Relaxed structures from a DFT study of the C vacancy at the Si core of the basal 30° Shockley partial in SiC (P63mc)

They can include metastable forms and reference structures, such as a clean host or a free molecule. Learned potentials proposed many of the starting structures, and made any amorphous part.

The defect in the dipole's cell (C447Si448, charge +2), relaxed in r2SCAN:
895
Lattice="19.1785 -20.1684 -0.681 18.2296 20.1684 0.7312 0 0 12.3107" pbc="T T T"
C 20.729 -0.311 0.024
Si 11.869 0.265 0.048
Si 17.151 0.312 0.036
Si 20.823 -2.199 0.139
C 15.401 -0.329 0.09
C 17.264 -17.956 0.189
Si 20.833 -17.332 0.192
C 20.884 -15.443 0.247
C 20.898 -5.353 0.243
Si 19.105 -4.728 0.231
C 19.059 -2.832 0.162
C 24.438 -2.803 0.187
Si 15.493 -2.217 0.196
Si 26.2 -2.15 0.188
C 15.55 -15.432 0.287
Si 19.114 -14.807 0.259
C 19.139 -12.913 0.291
C 24.5 -12.929 0.312
Si 15.586 -12.282 0.327
Si 20.925 -12.29 0.291
C 15.592 -10.401 0.327
C 20.931 -10.399 0.302
Si 17.369 -9.769 0.303
Si 22.712 -9.767 0.322
C 17.362 -7.877 0.285
C 22.705 -7.863 0.315
Si 15.582 -7.257 0.3
Si 20.916 -7.245 0.284
C 15.563 -5.373 0.273
C 26.273 -5.314 0.345
Si 13.781 -4.753 0.313
Si 24.463 -4.705 0.274
C 13.744 -2.861 0.277
Si 10.249 -2.316 0.337
C 13.805 -12.9 0.369
C 10.256 -10.387 0.431
C 26.286 -10.408 0.38
Si 12.036 -9.768 0.379
Si 28.069 -9.781 0.445
C 12.032 -7.889 0.359
Si 10.251 -7.281 0.42
Si 26.277 -7.234 0.383
C 10.248 -5.411 0.423
C 28.064 -7.862 0.467
Si 8.477 -4.782 0.496
Si 29.897 -4.758 0.498
C 8.484 -2.905 0.535
C 29.934 -2.827 0.546
C 31.672 -5.357 0.58
Si 4.995 -2.221 0.647
Si 8.665 0.247 0.59
C 3.213 -2.844 0.661
Si 31.752 -2.21 0.67
C 5.067 -0.327 0.746
Si 30.179 0.417 0.728
C 31.836 -0.309 0.841
Si 3.32 0.312 0.773
Si 35.413 0.325 0.834
C 3.421 2.202 0.87
Si 7.049 2.785 0.936
C 8.846 2.114 0.988
C 30.2 2.243 1.045
Si 33.744 2.855 0.962
C 7.089 4.683 0.994
Si 5.302 5.335 0.962
Si 7.111 7.853 1.037
Si 10.699 5.292 1.12
Si 32.021 5.386 1.076
C 10.69 7.21 1.121
Si 28.481 2.99 1.163
C 28.493 4.83 1.176
C 26.709 7.298 1.24
Si 12.473 7.847 1.203
Si 28.486 7.913 1.179
C 12.464 9.752 1.211
Si 24.925 10.402 1.231
C 24.926 12.282 1.225
Si 12.474 12.906 1.236
C 25.014 2.248 1.337
C 12.499 4.683 1.258
C 23.191 4.749 1.332
Si 16.08 5.348 1.329
Si 21.408 5.373 1.349
Si 26.709 5.426 1.252
C 16.054 7.246 1.283
C 21.387 7.263 1.313
Si 17.83 7.875 1.305
Si 23.155 7.896 1.289
C 17.817 9.765 1.291
C 23.15 9.775 1.269
Si 14.25 10.383 1.257
Si 19.596 10.399 1.292
C 14.252 12.289 1.275
C 19.6 12.293 1.298
Si 17.826 12.913 1.304
Si 23.156 12.91 1.27
C 17.847 14.805 1.333
C 23.17 14.793 1.299
Si 16.079 15.436 1.329
Si 21.407 15.431 1.334
C 14.344 2.19 1.425
C 19.714 2.215 1.436
Si 12.526 2.784 1.355
Si 17.922 2.837 1.432
Si 23.23 2.865 1.387
C 17.87 4.726 1.362
C 16.121 17.334 1.39
Si 17.918 17.964 1.409
Si 19.815 0.321 1.543
Si 25.12 0.361 1.485
C 17.988 19.859 1.491
C 18.069 -0.321 1.58
C 23.386 -0.298 1.552
Si 14.455 0.299 1.603
C 19.925 -17.959 1.717
Si 18.167 -17.324 1.737
C 16.398 -2.844 1.734
C 21.74 -2.821 1.699
Si 18.153 -2.209 1.689
Si 23.507 -2.184 1.697
C 12.665 -0.35 1.695
C 18.212 -15.438 1.792
Si 16.449 -14.798 1.826
Si 21.792 -14.816 1.795
C 21.817 -12.917 1.827
Si 18.252 -12.287 1.835
Si 23.605 -12.298 1.849
C 18.259 -10.4 1.84
Si 20.038 -9.768 1.838
C 14.694 -7.877 1.849
C 20.03 -7.871 1.824
Si 18.247 -7.251 1.817
C 18.227 -5.363 1.782
C 23.582 -5.337 1.818
Si 16.441 -4.737 1.794
Si 21.779 -4.719 1.776
C 27.165 -2.759 1.811
Si 12.829 -2.232 1.809
C 16.469 -12.91 1.857
Si 12.924 -12.265 1.919
C 12.927 -10.393 1.91
C 23.608 -10.399 1.867
Si 14.702 -9.765 1.869
Si 25.39 -9.77 1.91
C 25.386 -7.854 1.915
Si 12.912 -7.261 1.885
Si 23.593 -7.237 1.859
C 12.894 -5.377 1.869
Si 11.113 -4.755 1.945
Si 27.154 -4.724 1.897
Si 9.363 -9.768 1.979
C 9.361 -7.895 1.964
Si 7.587 -7.273 2.023
Si 28.962 -7.251 2.024
C 7.595 -5.399 2.045
C 28.967 -5.317 2.03
C 11.067 -2.83 1.951
Si 5.836 -4.749 2.104
Si 32.58 -4.726 2.145
Si 28.975 -2.52 2.054
Si 7.663 -2.258 2.116
C 5.872 -2.855 2.161
C 32.613 -2.82 2.209
Si 2.344 -2.208 2.211
C 7.823 -0.367 2.194
Si 34.426 -2.199 2.253
C 2.41 -0.313 2.289
Si 0.661 0.32 2.311
Si 6.022 0.286 2.275
C 34.489 -0.302 2.357
Si 32.741 0.35 2.396
C 6.122 2.174 2.442
Si 4.342 2.818 2.427
Si 27.848 0.5 2.51
C 32.838 2.227 2.496
C 4.392 4.712 2.485
Si 9.781 2.725 2.619
Si 31.104 2.885 2.587
C 9.792 4.644 2.624
C 31.123 4.759 2.62
Si 8.001 5.305 2.557
C 8.007 7.219 2.582
Si 9.793 7.842 2.649
C 27.654 2.355 2.718
Si 29.37 5.435 2.706
C 29.376 7.303 2.71
C 9.786 9.752 2.675
Si 11.569 10.382 2.74
Si 25.863 2.905 2.843
C 25.84 4.78 2.811
Si 13.397 5.326 2.799
C 13.377 7.23 2.758
C 24.047 7.278 2.827
Si 15.156 7.863 2.81
Si 20.495 7.884 2.849
Si 25.816 7.91 2.783
C 15.143 9.759 2.804
C 20.486 9.77 2.83
C 25.815 9.78 2.762
Si 16.926 10.393 2.827
Si 22.261 10.403 2.811
C 11.567 12.299 2.763
C 16.928 12.292 2.838
C 22.265 12.291 2.811
Si 15.151 12.912 2.823
Si 20.493 12.915 2.838
C 11.608 2.136 2.897
C 22.366 2.227 2.941
C 15.194 4.713 2.869
C 20.533 4.735 2.899
Si 18.748 5.361 2.893
Si 24.058 5.394 2.854
C 18.723 7.255 2.851
C 15.17 14.809 2.852
C 20.512 14.802 2.867
Si 18.746 15.436 2.882
C 18.787 17.331 2.938
C 26.146 -0.257 3.03
C 17.044 2.206 2.98
Si 15.242 2.823 2.953
Si 20.581 2.848 2.961
C 15.409 -0.333 3.134
C 20.714 -0.312 3.1
Si 17.155 0.311 3.093
Si 22.459 0.335 3.061
C 19.056 -2.833 3.242
Si 20.818 -2.199 3.217
C 17.262 -17.954 3.264
Si 20.835 -17.332 3.268
C 20.885 -15.442 3.324
Si 19.114 -14.806 3.336
C 15.564 -5.373 3.348
C 20.897 -5.354 3.322
Si 19.103 -4.728 3.31
C 13.745 -2.865 3.334
C 24.456 -2.79 3.267
Si 15.494 -2.221 3.26
Si 26.233 -2.133 3.309
Si 11.793 0.255 3.296
C 15.55 -15.429 3.364
C 13.805 -12.896 3.446
C 19.139 -12.913 3.369
C 24.498 -12.926 3.39
Si 15.586 -12.281 3.404
Si 20.925 -12.29 3.368
C 15.592 -10.4 3.402
C 20.931 -10.399 3.379
Si 17.369 -9.769 3.38
Si 22.712 -9.768 3.4
C 12.032 -7.889 3.436
C 17.362 -7.877 3.361
C 22.705 -7.864 3.394
Si 15.582 -7.257 3.378
Si 20.916 -7.246 3.362
C 26.275 -5.314 3.437
Si 13.783 -4.755 3.386
Si 24.469 -4.698 3.357
C 10.256 -10.384 3.51
C 26.286 -10.407 3.459
Si 12.036 -9.767 3.455
Si 28.069 -9.78 3.524
C 28.064 -7.859 3.546
Si 10.251 -7.282 3.488
Si 26.277 -7.233 3.467
C 10.246 -5.413 3.493
Si 8.474 -4.788 3.585
Si 29.886 -4.726 3.613
C 8.472 -2.915 3.645
C 29.891 -2.745 3.642
Si 10.228 -2.315 3.598
C 31.66 -5.339 3.659
C 3.214 -2.844 3.733
Si 4.996 -2.221 3.717
Si 31.725 -2.168 3.739
C 5.077 -0.327 3.789
Si 3.324 0.312 3.83
Si 8.592 0.262 3.84
C 31.75 -0.269 3.879
Si 35.41 0.328 3.905
C 3.423 2.201 3.945
Si 30.007 0.463 4.047
Si 7.035 2.8 4.021
Si 33.742 2.858 4.041
Si 5.299 5.34 4.041
C 8.811 2.138 4.084
C 30.199 2.303 4.135
C 7.081 4.694 4.073
Si 7.11 7.853 4.116
C 10.218 -0.505 4.16
Si 10.701 5.293 4.195
Si 32.021 5.389 4.155
C 10.691 7.21 4.197
Si 28.469 2.973 4.256
C 12.505 4.688 4.329
C 28.482 4.827 4.258
Si 26.707 5.43 4.332
C 26.707 7.302 4.317
Si 12.474 7.847 4.281
Si 28.485 7.917 4.258
C 12.464 9.753 4.289
C 23.15 9.777 4.345
Si 14.248 10.387 4.335
Si 24.925 10.404 4.308
C 24.927 12.284 4.301
Si 12.468 12.916 4.317
Si 23.156 12.911 4.345
C 25.011 2.255 4.404
Si 12.539 2.794 4.426
C 17.869 4.725 4.44
C 23.188 4.751 4.408
Si 16.078 5.347 4.407
Si 21.407 5.374 4.425
C 16.054 7.245 4.361
C 21.386 7.264 4.39
Si 17.829 7.875 4.383
Si 23.154 7.898 4.366
C 17.817 9.766 4.369
Si 19.596 10.399 4.37
C 14.247 12.295 4.352
C 19.6 12.293 4.376
Si 17.825 12.914 4.382
C 17.846 14.806 4.41
C 23.17 14.793 4.372
Si 16.078 15.438 4.406
Si 21.407 15.432 4.409
Si 25.134 0.368 4.526
C 14.361 2.191 4.497
C 19.711 2.214 4.514
Si 17.919 2.835 4.51
Si 23.229 2.866 4.458
C 16.119 17.336 4.463
Si 17.917 17.965 4.486
C 23.384 -0.292 4.596
Si 19.804 0.32 4.621
C 17.986 19.86 4.566
C 18.05 -0.32 4.66
Si 14.54 0.298 4.665
C 19.928 -17.96 4.793
Si 18.167 -17.325 4.813
C 16.387 -2.841 4.813
C 21.739 -2.821 4.773
Si 18.146 -2.208 4.767
Si 23.505 -2.177 4.769
C 12.85 -0.365 4.752
C 18.213 -15.438 4.87
Si 16.448 -14.798 4.904
Si 21.789 -14.812 4.874
C 16.469 -12.908 4.935
C 21.815 -12.915 4.905
Si 18.252 -12.286 4.913
Si 23.605 -12.298 4.927
C 18.258 -10.4 4.918
C 23.608 -10.399 4.945
Si 14.707 -9.771 4.947
Si 20.037 -9.768 4.916
C 14.705 -7.89 4.926
C 20.029 -7.872 4.902
Si 18.245 -7.251 4.895
Si 23.593 -7.237 4.936
C 12.928 -5.416 4.946
C 18.223 -5.363 4.86
C 23.582 -5.338 4.894
Si 16.436 -4.735 4.873
Si 21.78 -4.719 4.853
C 27.189 -2.739 4.901
Si 12.875 -2.259 4.883
Si 12.924 -12.263 4.997
C 12.928 -10.391 4.988
Si 25.391 -9.769 4.989
C 9.363 -7.887 5.043
C 25.385 -7.854 4.995
Si 12.929 -7.281 4.963
Si 11.153 -4.835 5.019
Si 27.178 -4.67 4.984
C 11.168 -3.006 5.021
Si 9.364 -9.765 5.058
Si 7.586 -7.274 5.103
Si 28.964 -7.237 5.102
C 7.587 -5.403 5.126
C 28.968 -5.315 5.114
Si 5.826 -4.755 5.182
Si 32.577 -4.717 5.223
C 5.839 -2.869 5.24
Si 7.6 -2.25 5.198
Si 28.99 -2.134 5.215
C 32.608 -2.812 5.27
Si 2.35 -2.208 5.287
Si 34.419 -2.196 5.323
C 7.612 -0.357 5.294
C 2.428 -0.313 5.364
C 34.486 -0.3 5.414
Si 0.668 0.319 5.385
Si 5.925 0.303 5.366
C 29.128 -0.252 5.528
Si 32.734 0.35 5.453
C 6.098 2.188 5.523
Si 4.332 2.83 5.507
C 32.837 2.231 5.57
C 4.386 4.719 5.563
Si 8.003 5.306 5.634
Si 9.8 2.738 5.686
Si 31.102 2.899 5.665
C 9.797 4.651 5.7
C 31.126 4.772 5.703
C 8.008 7.22 5.66
Si 9.793 7.842 5.727
C 27.591 2.383 5.794
Si 29.371 5.44 5.779
C 13.375 7.228 5.837
C 29.376 7.307 5.786
C 9.787 9.753 5.752
C 25.815 9.783 5.84
Si 11.569 10.386 5.818
C 11.566 12.301 5.841
C 10.244 -0.514 5.9
Si 25.835 2.939 5.916
C 15.193 4.712 5.949
C 25.822 4.802 5.889
Si 13.395 5.323 5.88
Si 24.049 5.406 5.932
C 18.724 7.255 5.929
C 24.042 7.286 5.904
Si 15.155 7.863 5.887
Si 20.495 7.885 5.926
Si 25.815 7.912 5.861
C 15.142 9.76 5.88
C 20.486 9.771 5.908
Si 16.925 10.393 5.904
Si 22.262 10.404 5.889
C 16.927 12.293 5.915
C 22.266 12.293 5.889
Si 15.15 12.915 5.902
Si 20.494 12.916 5.915
C 15.168 14.813 5.928
C 20.513 14.803 5.944
C 11.639 2.154 5.956
C 22.37 2.228 6.018
Si 15.239 2.822 6.033
Si 20.583 2.847 6.037
C 20.534 4.735 5.976
Si 18.749 5.36 5.97
Si 18.747 15.437 5.959
C 18.789 17.332 6.014
C 25.948 -0.289 6.077
Si 22.466 0.336 6.126
C 17.042 2.206 6.062
C 15.401 -0.329 6.246
C 20.719 -0.312 6.173
Si 11.87 0.265 6.203
Si 17.151 0.312 6.191
Si 27.569 0.571 6.169
C 17.263 -17.955 6.34
Si 20.833 -17.332 6.347
C 19.056 -2.833 6.317
C 24.431 -2.804 6.345
Si 20.819 -2.2 6.293
C 15.549 -15.43 6.442
C 20.884 -15.443 6.402
Si 19.113 -14.807 6.414
C 19.139 -12.913 6.446
Si 20.925 -12.29 6.446
C 17.362 -7.877 6.441
Si 20.916 -7.246 6.439
C 15.563 -5.373 6.429
C 20.897 -5.354 6.399
Si 19.104 -4.728 6.386
Si 24.467 -4.702 6.434
C 13.744 -2.861 6.433
Si 15.494 -2.217 6.351
Si 26.198 -2.143 6.363
C 13.805 -12.895 6.527
C 24.5 -12.929 6.467
Si 15.586 -12.28 6.484
C 15.592 -10.4 6.483
C 20.931 -10.399 6.457
C 26.287 -10.407 6.536
Si 12.036 -9.768 6.535
Si 17.369 -9.769 6.459
Si 22.711 -9.767 6.477
C 12.032 -7.889 6.514
C 22.705 -7.863 6.471
Si 15.582 -7.257 6.456
Si 26.28 -7.222 6.543
C 26.277 -5.306 6.511
Si 13.782 -4.753 6.469
Si 10.249 -2.316 6.493
C 10.256 -10.386 6.588
Si 28.069 -9.776 6.6
C 28.065 -7.856 6.622
Si 10.251 -7.281 6.575
C 10.248 -5.411 6.578
C 31.667 -5.346 6.736
Si 8.477 -4.782 6.651
Si 29.893 -4.7 6.685
C 8.484 -2.905 6.69
C 29.929 -2.796 6.727
Si 8.665 0.247 6.746
C 3.213 -2.844 6.816
Si 4.994 -2.221 6.803
Si 31.743 -2.187 6.824
C 5.067 -0.327 6.901
Si 3.319 0.312 6.928
C 31.864 -0.292 6.976
Si 35.407 0.326 6.976
C 3.42 2.202 7.025
Si 30.139 0.36 7.066
C 8.846 2.114 7.144
Si 7.049 2.785 7.091
Si 33.741 2.854 7.115
C 7.089 4.683 7.149
Si 5.302 5.335 7.117
C 30.199 2.251 7.188
Si 32.021 5.391 7.234
Si 7.111 7.854 7.193
Si 28.479 2.985 7.315
C 28.49 4.834 7.331
Si 10.699 5.293 7.275
C 10.691 7.21 7.276
Si 28.485 7.914 7.337
C 12.5 4.683 7.413
Si 26.707 5.429 7.407
C 16.054 7.246 7.438
C 26.708 7.302 7.394
Si 12.474 7.848 7.358
Si 23.153 7.9 7.445
C 12.464 9.753 7.366
C 17.817 9.766 7.446
C 23.149 9.778 7.424
Si 14.248 10.387 7.413
Si 19.596 10.399 7.448
Si 24.925 10.403 7.387
C 14.25 12.292 7.43
C 24.926 12.283 7.381
Si 12.472 12.919 7.394
Si 23.156 12.91 7.425
C 25.005 2.252 7.488
Si 12.526 2.784 7.51
Si 23.226 2.868 7.54
C 17.87 4.726 7.517
C 23.186 4.753 7.487
Si 16.08 5.348 7.484
Si 21.405 5.374 7.504
C 21.385 7.265 7.468
Si 17.83 7.875 7.46
C 19.6 12.293 7.453
Si 17.825 12.915 7.459
C 17.845 14.807 7.487
C 23.17 14.793 7.454
Si 16.077 15.439 7.482
Si 21.407 15.432 7.488
C 16.116 17.338 7.536
Si 25.07 0.355 7.618
C 14.345 2.19 7.58
C 19.716 2.215 7.592
Si 17.923 2.837 7.587
Si 17.914 17.965 7.56
C 17.984 19.86 7.637
C 18.07 -0.321 7.736
C 23.349 -0.3 7.699
Si 19.817 0.321 7.699
Si 18.153 -2.209 7.845
Si 23.497 -2.185 7.849
Si 14.456 0.299 7.758
C 19.924 -17.96 7.871
Si 18.166 -17.327 7.89
C 18.212 -15.439 7.948
C 18.227 -5.363 7.937
Si 16.441 -4.737 7.95
Si 21.778 -4.721 7.932
C 16.398 -2.844 7.89
C 21.732 -2.825 7.854
C 12.666 -0.35 7.851
Si 16.448 -14.8 7.98
Si 21.792 -14.816 7.951
C 16.469 -12.911 8.013
C 21.817 -12.917 7.983
Si 18.252 -12.287 7.991
Si 23.605 -12.298 8.004
C 18.259 -10.401 7.996
C 23.608 -10.399 8.022
Si 14.702 -9.766 8.025
Si 20.037 -9.768 7.993
C 14.694 -7.878 8.004
C 20.03 -7.872 7.98
Si 12.912 -7.261 8.041
Si 18.246 -7.251 7.973
Si 23.594 -7.237 8.014
C 12.894 -5.377 8.024
C 23.581 -5.338 7.974
C 27.204 -2.725 7.969
Si 12.829 -2.232 7.964
Si 12.922 -12.267 8.076
C 12.926 -10.394 8.066
Si 9.362 -9.769 8.135
Si 25.391 -9.768 8.065
C 9.36 -7.896 8.12
C 25.386 -7.853 8.071
Si 11.113 -4.755 8.1
Si 27.186 -4.664 8.053
C 11.067 -2.83 8.107
Si 7.587 -7.273 8.179
Si 28.965 -7.234 8.178
C 7.595 -5.399 8.201
C 28.972 -5.321 8.189
Si 5.835 -4.749 8.259
Si 32.581 -4.726 8.299
C 5.871 -2.855 8.316
Si 7.663 -2.258 8.271
Si 29.043 -2.164 8.274
C 7.822 -0.367 8.349
C 32.623 -2.824 8.36
Si 2.342 -2.208 8.365
Si 34.428 -2.201 8.406
C 2.408 -0.314 8.443
Si 6.021 0.286 8.43
C 34.514 -0.305 8.507
Si 0.657 0.32 8.463
Si 32.768 0.336 8.537
Si 27.632 0.556 8.519
C 29.27 -0.297 8.593
C 6.122 2.174 8.598
C 32.843 2.222 8.648
Si 4.342 2.818 8.582
C 4.392 4.712 8.64
Si 31.098 2.875 8.722
Si 8.001 5.305 8.712
C 8.008 7.219 8.737
Si 9.781 2.725 8.774
C 9.792 4.644 8.779
C 31.124 4.755 8.777
Si 9.793 7.843 8.804
C 9.786 9.753 8.829
C 27.625 2.37 8.881
Si 29.369 5.424 8.861
C 13.377 7.23 8.913
C 29.375 7.297 8.868
Si 25.816 7.908 8.94
C 25.815 9.779 8.919
Si 11.569 10.386 8.895
C 11.568 12.299 8.917
Si 25.855 2.924 8.995
C 15.195 4.713 9.024
C 25.83 4.792 8.964
Si 13.398 5.326 8.954
Si 18.748 5.36 9.049
Si 24.054 5.4 9.009
C 18.723 7.255 9.007
C 24.044 7.282 8.982
Si 15.156 7.863 8.964
Si 20.494 7.885 9.004
C 15.143 9.759 8.958
C 20.485 9.771 8.986
Si 16.926 10.393 8.982
Si 22.261 10.404 8.967
C 16.929 12.292 8.993
C 22.265 12.291 8.967
Si 15.152 12.912 8.979
Si 20.493 12.915 8.993
C 15.173 14.809 9.006
C 20.511 14.803 9.021
Si 18.745 15.436 9.036
C 11.608 2.135 9.052
C 17.045 2.206 9.136
C 22.368 2.228 9.1
Si 15.243 2.823 9.108
Si 20.582 2.848 9.117
C 20.533 4.735 9.056
C 18.784 17.331 9.091
C 26.067 -0.249 9.173
Si 17.157 0.311 9.25
Si 22.46 0.336 9.221
C 15.41 -0.333 9.29
C 20.716 -0.312 9.262
C 17.265 -17.958 9.421
Si 20.834 -17.333 9.423
C 19.055 -2.833 9.398
C 24.45 -2.792 9.419
Si 15.494 -2.221 9.416
Si 20.817 -2.2 9.374
Si 26.228 -2.123 9.43
C 15.55 -15.434 9.52
C 20.885 -15.443 9.48
Si 19.114 -14.808 9.491
C 19.139 -12.914 9.524
C 24.498 -12.926 9.545
Si 20.925 -12.291 9.523
C 20.93 -10.399 9.535
Si 17.369 -9.769 9.535
C 17.362 -7.878 9.517
C 22.704 -7.865 9.549
Si 15.582 -7.258 9.533
Si 20.915 -7.246 9.517
C 15.564 -5.374 9.503
C 20.896 -5.354 9.478
Si 13.783 -4.755 9.541
Si 19.103 -4.728 9.465
Si 24.474 -4.697 9.508
C 13.745 -2.865 9.489
Si 11.793 0.255 9.451
C 13.805 -12.902 9.604
Si 15.586 -12.283 9.559
C 15.591 -10.402 9.557
C 26.286 -10.408 9.613
Si 12.035 -9.768 9.611
Si 22.711 -9.768 9.555
C 12.032 -7.889 9.591
Si 10.251 -7.282 9.643
Si 26.281 -7.223 9.617
C 10.246 -5.413 9.648
C 26.28 -5.306 9.583
C 10.255 -10.387 9.666
Si 28.069 -9.779 9.676
C 28.064 -7.862 9.697
Si 8.474 -4.788 9.74
C 31.67 -5.353 9.815
Si 29.894 -4.714 9.755
C 8.472 -2.915 9.801
C 29.934 -2.813 9.817
Si 10.228 -2.315 9.753
C 3.213 -2.843 9.887
Si 4.995 -2.221 9.872
Si 31.748 -2.194 9.905
C 5.075 -0.327 9.944
Si 3.323 0.311 9.985
Si 8.592 0.262 9.995
C 31.864 -0.297 10.067
Si 35.418 0.324 10.06
Si 30.124 0.357 10.108
C 3.422 2.201 10.1
C 8.811 2.138 10.24
Si 7.035 2.8 10.176
Si 33.745 2.852 10.188
C 7.081 4.693 10.228
Si 5.299 5.34 10.196
C 10.218 -0.505 10.315
C 30.211 2.237 10.267
Si 10.701 5.293 10.35
Si 32.021 5.382 10.305
Si 7.11 7.853 10.27
Si 28.481 2.924 10.403
C 28.486 4.795 10.416
C 10.691 7.21 10.352
Si 12.474 7.847 10.435
Si 28.485 7.913 10.413
C 12.465 9.751 10.443
C 12.505 4.688 10.484
Si 26.712 5.418 10.485
C 16.054 7.244 10.516
C 21.387 7.264 10.546
C 26.711 7.294 10.472
Si 17.829 7.875 10.538
Si 23.154 7.898 10.522
C 17.817 9.765 10.524
C 23.15 9.776 10.502
Si 14.249 10.385 10.49
Si 19.596 10.398 10.526
Si 24.925 10.403 10.464
C 14.251 12.29 10.508
C 19.601 12.293 10.531
C 24.927 12.283 10.457
Si 12.473 12.914 10.47
Si 17.827 12.913 10.537
Si 23.156 12.911 10.501
C 23.17 14.793 10.528
C 25.015 2.262 10.566
Si 12.539 2.794 10.581
Si 23.231 2.868 10.617
C 17.869 4.724 10.596
C 23.189 4.752 10.564
Si 16.079 5.347 10.562
Si 21.407 5.374 10.582
C 17.848 14.805 10.566
Si 16.08 15.436 10.56
Si 21.407 15.432 10.564
C 16.122 17.334 10.62
Si 17.918 17.963 10.642
Si 25.143 0.379 10.686
C 14.361 2.191 10.652
C 19.713 2.214 10.671
Si 17.92 2.835 10.666
C 17.991 19.858 10.724
C 18.052 -0.319 10.818
C 23.398 -0.291 10.77
Si 14.54 0.298 10.821
Si 19.808 0.321 10.781
C 19.928 -17.961 10.95
C 21.741 -2.82 10.929
Si 18.147 -2.208 10.924
Si 23.507 -2.178 10.92
C 12.85 -0.366 10.908
Si 18.168 -17.327 10.969
C 18.213 -15.44 11.026
Si 21.789 -14.812 11.029
C 18.223 -5.362 11.016
C 23.582 -5.338 11.047
Si 16.436 -4.735 11.028
Si 21.781 -4.718 11.007
C 16.387 -2.841 10.969
C 27.196 -2.737 11.048
Si 12.875 -2.259 11.038
Si 16.449 -14.8 11.058
C 16.469 -12.91 11.09
C 21.815 -12.915 11.061
Si 18.252 -12.287 11.068
Si 23.605 -12.298 11.082
C 12.927 -10.393 11.143
C 18.258 -10.401 11.073
C 23.608 -10.399 11.1
Si 14.707 -9.772 11.102
Si 20.037 -9.768 11.071
Si 25.391 -9.77 11.142
C 14.705 -7.891 11.082
C 20.029 -7.872 11.058
C 25.386 -7.854 11.145
Si 12.929 -7.282 11.118
Si 18.245 -7.251 11.051
Si 23.593 -7.237 11.089
C 12.928 -5.416 11.101
Si 27.182 -4.675 11.124
Si 12.924 -12.266 11.152
Si 9.364 -9.765 11.212
C 9.363 -7.888 11.198
Si 11.153 -4.835 11.174
C 11.168 -3.006 11.176
Si 7.586 -7.275 11.258
Si 28.962 -7.248 11.251
C 7.587 -5.403 11.281
C 28.968 -5.335 11.26
Si 5.826 -4.755 11.337
Si 29.012 -2.17 11.32
Si 32.584 -4.732 11.372
C 5.839 -2.869 11.396
C 32.625 -2.83 11.441
Si 7.6 -2.25 11.353
Si 2.35 -2.209 11.444
C 7.611 -0.357 11.449
Si 34.431 -2.206 11.486
C 2.429 -0.314 11.521
Si 0.669 0.318 11.544
Si 5.925 0.302 11.521
C 29.185 -0.282 11.614
C 34.511 -0.309 11.593
Si 32.774 0.337 11.596
C 6.098 2.188 11.678
C 32.847 2.218 11.729
Si 4.331 2.83 11.662
C 4.386 4.719 11.718
Si 9.8 2.738 11.841
Si 31.113 2.878 11.78
Si 8.003 5.306 11.789
C 8.008 7.219 11.815
C 9.797 4.651 11.856
C 31.124 4.752 11.857
Si 29.37 5.429 11.928
C 29.377 7.298 11.94
Si 9.793 7.841 11.882
C 9.786 9.751 11.906
C 27.611 2.336 11.975
C 25.832 4.788 12.046
Si 13.395 5.323 12.035
C 13.375 7.228 11.992
Si 15.155 7.862 12.042
Si 25.818 7.908 12.016
C 15.143 9.757 12.036
C 25.816 9.78 11.995
Si 11.57 10.382 11.972
Si 22.262 10.403 12.045
C 11.568 12.295 11.995
C 22.266 12.292 12.045
C 10.243 -0.514 12.055
C 11.639 2.154 12.111
Si 25.847 2.922 12.079
C 15.193 4.712 12.105
C 20.535 4.734 12.133
Si 18.749 5.36 12.126
Si 24.055 5.399 12.087
C 18.724 7.255 12.084
C 24.046 7.281 12.059
Si 20.495 7.884 12.082
C 20.486 9.77 12.064
Si 16.926 10.391 12.06
C 16.929 12.29 12.071
Si 15.154 12.91 12.055
Si 20.494 12.915 12.071
C 15.175 14.806 12.085
C 20.513 14.803 12.1
Si 18.748 15.436 12.115
C 17.041 2.206 12.217
C 22.374 2.228 12.176
Si 15.239 2.822 12.189
Si 20.585 2.847 12.194
C 18.789 17.332 12.171
C 26.019 -0.279 12.27
Si 22.48 0.337 12.29
Si 27.663 0.525 12.339
